Relaxed surfaces of YOF (P4/n)

Miller indices refer to the conventional cell with roughly a = 8.7 Å, c = 5.4 Å. A slab's termination, or an adsorbate's site, needn't be the most stable one. Unless it was free, the lattice is the bulk crystal's, which may come from another functional.

A (121) slab (40 F, 40 O and 40 Y atoms), relaxed in r2SCAN with the first 46 atoms held:
120
Lattice="10.2109 0 0 -4.4608 12.6201 0 0 0 27.512" pbc="T T F"
O -1.784 5.448 11.545
O 4.171 0.295 11.578
F 4.25 11.92 11.787
Y 0.286 4.72 11.909
Y 4.372 9.534 11.894
Y 7.334 7.329 12.028
Y -1.726 11.284 12.149
Y 1.717 12.096 12.095
Y 3.015 2.085 12.214
Y -0.428 1.273 12.267
Y 4.166 6.04 12.335
Y 7.128 3.835 12.469
Y 1.003 8.65 12.454
F 7.25 1.45 12.575
O 1.579 0.454 12.785
O 3.073 7.921 12.818
F 4.962 2.991 13.029
F 2.479 4.365 12.969
O 0.248 10.675 12.969
O -0.966 3.297 13.082
O 6.229 5.789 13.19
F 0.531 6.363 13.496
F 5.922 8.808 13.563
F -1.757 7.904 13.949
F 3.633 10.349 14.016
O -2.065 10.923 14.322
O 9.591 0.794 14.43
F 3.663 1.101 14.483
O 3.916 6.037 14.543
F 1.686 12.347 14.543
O 7.046 3.638 14.727
O 1.091 8.791 14.694
F 1.375 2.642 14.937
Y 1.497 0.257 15.043
Y 3.161 8.062 15.058
Y 9.053 2.818 15.245
Y -0.002 10.671 15.177
Y 5.61 2.007 15.298
Y 2.447 4.616 15.417
Y 5.89 5.428 15.363
Y -3.169 9.383 15.484
Y -0.208 7.177 15.618
Y 3.878 11.992 15.603
F -0.085 4.792 15.725
O 4.454 3.796 15.934
O 5.948 11.264 15.967
F -0.688 2.323 8.067
O 2.51 4.274 8.108
O -3.303 9.546 8.122
O 3.976 12.089 8.108
O 5.435 1.927 8.228
F 4.998 6.045 8.19
F 2.031 0.588 8.271
O -0.366 7.034 8.323
F 7.071 4.073 8.386
F 0.495 10.184 8.43
F 2.931 8.115 8.589
Y 7.53 1.45 8.704
Y 4.568 3.896 8.835
Y 1.64 6.174 8.829
Y 5.966 11.456 8.758
Y -1.373 8.905 8.914
Y 5.491 8.02 9.026
Y 1.268 2.722 9.147
Y 2.637 10.573 9.083
Y 4.198 0.505 9.323
Y -1.703 5.482 9.255
O 0.255 4.663 9.673
O 7.482 7.358 9.73
O 4.654 9.954 9.687
F -1.639 11.179 9.8
O 1.857 12.511 9.868
O 3.388 2.398 10.025
F 0.146 0.572 10.11
F 3.145 5.492 10.421
F 8.118 2.594 10.518
F 5.572 4.44 10.815
F 0.982 6.94 10.931
O 5.246 7.593 11.17
O 2.256 10.059 11.216
F -1.048 8.877 11.269
O 1.064 2.731 11.365
F -3.511 10.103 11.478
F 7.675 6.609 16.034
O 7.561 1.361 16.147
F 5.212 7.835 16.243
O 1.908 6.653 16.296
O -1.082 9.119 16.342
F 3.182 9.772 16.581
F -1.408 12.272 16.697
F 0.507 1.498 16.994
F 1.019 11.22 17.091
F 8.479 3.52 17.402
O 5.237 1.694 17.487
O 2.308 4.201 17.644
F 5.803 5.533 17.712
O -0.489 6.758 17.826
O 6.893 9.354 17.782
O 3.909 12.049 17.839
Y 4.427 3.586 18.189
Y 5.867 11.23 18.257
Y 7.357 1.37 18.365
Y 1.528 6.138 18.429
Y -1.327 8.691 18.486
Y 5.537 7.807 18.598
Y 4.057 0.196 18.677
Y 2.524 10.538 18.683
Y 1.095 2.642 18.808
Y -1.802 5.256 18.754
F 1.233 8.597 18.923
F 1.554 0.019 19.126
F 3.669 6.528 19.082
F 6.594 3.503 19.241
O 4.53 9.678 19.189
O 3.19 2.165 19.284
F -0.834 10.667 19.322
F 9.313 1.769 19.445
O 0.188 4.623 19.404
O 7.467 7.166 19.39
O 1.654 12.438 19.404

A (001) slab (20 F, 20 O and 20 Y atoms), relaxed in r2SCAN:
60
Lattice="8.6548 0 0 0 8.6548 0 0 0 26.1363" pbc="T T F"
F 6.491 2.164 7.875
F 0.811 0.721 8.062
F 3.555 0.719 8.143
F 0.773 3.608 8.143
F 3.516 3.607 8.062
Y 5.479 0.7 9.237
Y 7.503 3.628 9.237
Y 2.164 2.164 9.303
Y 3.794 5.382 9.279
Y 0.533 7.601 9.279
O 8.231 5.661 10.001
O 4.751 7.322 10.001
O 5.663 4.674 10.066
O 7.32 8.309 10.066
O 2.164 6.491 10.182
O 6.491 2.164 10.544
O 1.363 0.371 10.694
O 3.933 1.396 10.673
O 0.394 2.931 10.673
O 2.964 3.957 10.694
Y 6.491 6.491 11.17
Y 1.113 4.865 11.459
Y 3.215 8.118 11.459
Y 8.127 1.15 11.584
Y 4.855 3.177 11.584
F 4.771 5.507 12.5
F 8.211 7.476 12.5
F 7.484 4.784 12.57
F 5.498 8.198 12.57
F 2.164 6.491 12.926
F 6.491 2.164 13.21
F 3.157 0.456 13.566
F 0.444 1.179 13.637
F 3.884 3.148 13.637
F 1.171 3.871 13.566
Y 3.799 5.477 14.552
Y 0.528 7.505 14.552
Y 5.44 0.537 14.678
Y 7.542 3.79 14.678
Y 2.164 2.164 14.967
O 5.69 4.698 15.442
O 7.292 8.284 15.442
O 8.261 5.724 15.463
O 4.722 7.258 15.463
O 2.164 6.491 15.592
O 6.491 2.164 15.954
O 1.335 0.346 16.07
O 3.904 1.333 16.136
O 0.424 2.994 16.136
O 2.992 3.981 16.07
Y 6.491 6.491 16.834
Y 8.121 1.054 16.858
Y 4.861 3.273 16.858
Y 1.152 5.027 16.9
Y 3.176 7.955 16.9
F 7.882 5.046 17.993
F 5.1 7.936 17.993
F 5.139 5.048 18.074
F 7.843 7.934 18.074
F 2.164 6.491 18.261

A (122) slab (50 F, 50 O and 50 Y atoms), relaxed in r2SCAN with the first 84 atoms held:
150
Lattice="10.2109 0 0 -2.875 17.9084 0 0 0 29.3022" pbc="T T F"
O 6.295 8.924 11.877
Y -0.499 11.752 11.938
F 4.857 17.878 11.877
Y 8.269 7.913 12.022
Y 5.54 1.07 12.07
F 8.3 2.74 12.126
O 4.634 5.349 12.101
F 2.909 10.001 12.089
O 7.65 12.624 12.124
Y 1.221 15.14 12.153
Y 6.751 4.554 12.282
F 2.293 7.292 12.408
F 3.753 15.327 12.455
Y 2.171 0.156 12.581
F 0.621 1.97 12.737
Y 4.826 7.479 12.71
O -1.603 9.996 12.739
Y 3.382 3.641 12.794
F 3.137 12.619 12.774
Y -2.222 14.706 12.842
O 1.412 17.27 12.762
Y 6.545 10.868 12.925
F 1.189 4.741 12.987
O -0.248 13.695 12.987
F 7.341 17.171 13.057
O 6.833 6.634 13.184
O 5.451 2.974 13.261
O 0.595 11.28 13.822
O -0.786 7.62 13.899
F 6.042 14.992 14.026
O 6.295 0.558 14.096
F 4.857 9.513 14.096
Y -0.499 3.386 14.158
Y 5.394 17.456 14.241
F 2.909 1.635 14.308
O 7.65 4.258 14.344
Y 2.665 10.613 14.289
F 5.425 12.283 14.345
O 1.759 14.892 14.321
Y 1.221 6.774 14.373
Y 3.876 14.097 14.502
F -0.582 16.835 14.628
F 3.753 6.961 14.674
Y -0.704 9.7 14.8
Y 1.951 17.022 14.93
O 8.608 1.63 14.959
F 3.137 4.253 14.994
O 1.412 8.905 14.982
F 7.957 11.514 14.957
Y 0.507 13.184 15.013
Y 6.545 2.502 15.145
Y 7.989 6.341 15.061
O -0.248 5.33 15.206
F -1.686 14.284 15.206
F 7.341 8.805 15.276
O 3.958 16.177 15.404
O 2.576 12.517 15.48
O 0.595 2.915 16.041
O 6.55 17.163 16.118
F 6.042 6.626 16.245
F 4.857 1.147 16.316
O 3.42 10.102 16.316
Y 6.837 12.929 16.377
Y 2.665 2.248 16.508
O 1.759 6.527 16.54
Y 5.394 9.091 16.461
F 0.034 11.178 16.528
F 5.425 3.918 16.565
O 4.775 13.801 16.563
Y -1.654 16.318 16.592
Y 3.876 5.732 16.721
F -0.582 8.47 16.847
F 0.878 16.505 16.894
Y 9.507 1.334 17.02
Y 1.951 8.657 17.149
O 1.412 0.539 17.201
F 7.957 3.148 17.176
Y 0.507 4.818 17.233
O 5.733 11.173 17.178
F 0.262 13.796 17.213
Y 5.114 15.884 17.28
F 8.525 5.919 17.425
Y 3.67 12.045 17.364
O 7.088 14.873 17.425
F 3.585 3.593 8.582
F -2.286 14.321 8.895
F 6.865 11.142 8.977
O 3.495 10.093 9.437
O 2.035 6.477 9.491
O 6.019 17.293 9.532
Y 2.19 2.381 9.807
O 0.152 3.181 9.838
F 7.525 8.177 9.793
Y 4.014 5.503 9.924
Y 5.616 9.443 9.896
O 4.445 13.711 9.876
Y -2.292 16.329 9.886
F 6.187 4.806 10.091
Y 6.466 13.003 10.134
F 6.78 1.68 10.303
O 1.096 0.522 10.423
Y 2.226 8.514 10.352
F 2.421 16.189 10.378
Y 9.138 1.404 10.506
O 4.322 7.656 10.511
Y 4.613 15.841 10.471
Y 0.627 5.268 10.582
F 0.811 10.471 10.613
Y 3.263 11.905 10.598
F 1.299 13.163 10.833
O 2.5 4.207 10.885
F 0.067 7.581 10.949
O 6.629 15.07 11.112
O 5.341 11.364 11.155
O 3.461 1.753 11.548
F 8.808 5.487 11.639
O -0.846 15.986 11.601
F 7.45 0.401 17.663
O 4.018 7.811 17.701
O 2.586 4.135 17.754
O 8.042 12.432 18.148
O 6.753 8.727 18.19
O 3.547 1.681 18.417
F 3.105 16.216 18.353
F 1.873 10.634 18.469
Y 5.419 0.62 18.72
Y -0.091 11.891 18.705
F 2.36 13.326 18.689
Y 7.119 4.484 18.797
Y 8.769 7.956 18.831
O -1.151 16.141 18.792
O 4.951 5.366 18.879
F 0.75 7.608 18.925
Y 0.946 15.283 18.95
F 9.477 4.209 19
F -0.141 1.082 19.211
Y 6.917 10.794 19.168
Y 2.032 0.386 19.378
Y 5.463 7.468 19.416
O -1.273 10.086 19.426
Y 7.767 14.354 19.406
O 5.895 2.708 19.464
Y 3.857 3.507 19.495
F 5.857 15.62 19.51
O 7.364 6.504 19.77
O 1.136 17.32 19.811
O -0.323 13.704 19.866
F 6.517 12.655 20.325
F 5.458 9.476 20.408
F 2.462 2.295 20.72

A (111) slab (30 F, 30 O and 30 Y atoms), relaxed in r2SCAN with the first 34 atoms held:
90
Lattice="10.2109 0 0 2.875 9.7978 0 0 0 27.5449" pbc="T T F"
O 6.295 0.891 11.744
F 10.832 2.85 11.707
O 2.627 5.789 11.744
F 8.3 3.83 11.781
Y 4.096 7.415 12.114
Y 10.864 6.63 12.325
O 12.3 8.358 12.341
F 6.628 7.347 12.463
F 2.909 1.536 12.631
O 5.451 3.23 12.772
Y 3.382 4.037 12.883
O 8.608 1.091 13.105
Y 6.751 5.055 13.129
F 8.917 6.034 13.388
O 4.634 5.761 13.536
Y 9.712 2.923 13.711
Y 6.545 1.604 13.834
F 11.4 4.713 13.772
F 7.732 9.612 13.772
O 4.287 8.564 14.009
F 10.216 8.291 14.157
O 7.65 3.437 14.44
Y 12.382 9.27 14.416
Y 2.665 0.491 14.662
O 0.595 1.297 14.772
F 3.137 2.991 14.913
F 2.293 6.978 15.082
O 6.833 5.967 15.204
Y 8.269 7.695 15.22
Y 4.826 6.91 15.431
F 7.957 0.697 15.763
F 5.425 1.677 15.838
O 9.963 3.637 15.801
O 6.295 8.536 15.801
F 8.867 8.627 7.423
O 5.45 7.603 7.64
F 2.484 6.472 8
Y 6.812 9.291 8.072
O 1.981 0.368 8.318
Y 3.608 8.476 8.443
F 5.405 3.979 8.648
O 8.384 5.354 8.649
Y 6.326 6 8.847
O 1.161 3.289 9.102
Y 9.531 7.228 9.102
F 11.49 8.594 9.057
O 7.428 7.819 9.577
Y 2.391 4.986 9.676
O 4.335 0.869 9.8
F 7.848 2.101 9.79
Y 9.427 3.813 9.806
F 4.241 6.856 9.888
F 10.304 0.41 10.177
Y 2.119 1.597 10.199
O 10.564 5.657 10.325
Y 5.543 2.642 10.562
O 3.471 3.384 10.721
F 6.114 5.107 10.89
Y 8.275 0.093 11.148
O 9.689 8.139 11.118
F 5.241 9.141 11.079
Y 7.655 9.101 11.399
Y 11.477 5.224 16.146
Y 7.983 4.434 16.397
O 9.444 6.186 16.427
F 3.681 5.184 16.466
F 2.808 9.218 16.655
O 2.576 1.143 16.824
Y 10.714 1.886 16.983
O 8.569 8.668 17.22
Y 3.928 2.93 17.346
F 5.953 4.117 17.368
Y 6.83 0.715 17.738
O 1.712 3.659 17.744
F 4.68 7.469 17.657
F 8.41 2.426 17.755
Y 6.531 9.339 17.869
O 11.705 6.507 17.967
O 4.886 1.239 18.443
Y 9.602 7.097 18.443
F 7.643 5.731 18.488
Y 2.595 8.325 18.698
F 0.642 0.549 18.896
O 10.748 8.971 18.896
Y 5.314 5.849 19.102
O 4.065 4.16 19.227
Y 2.11 5.035 19.473
F 6.438 7.853 19.545
O 3.471 6.722 19.905
F 10.265 5.699 20.122
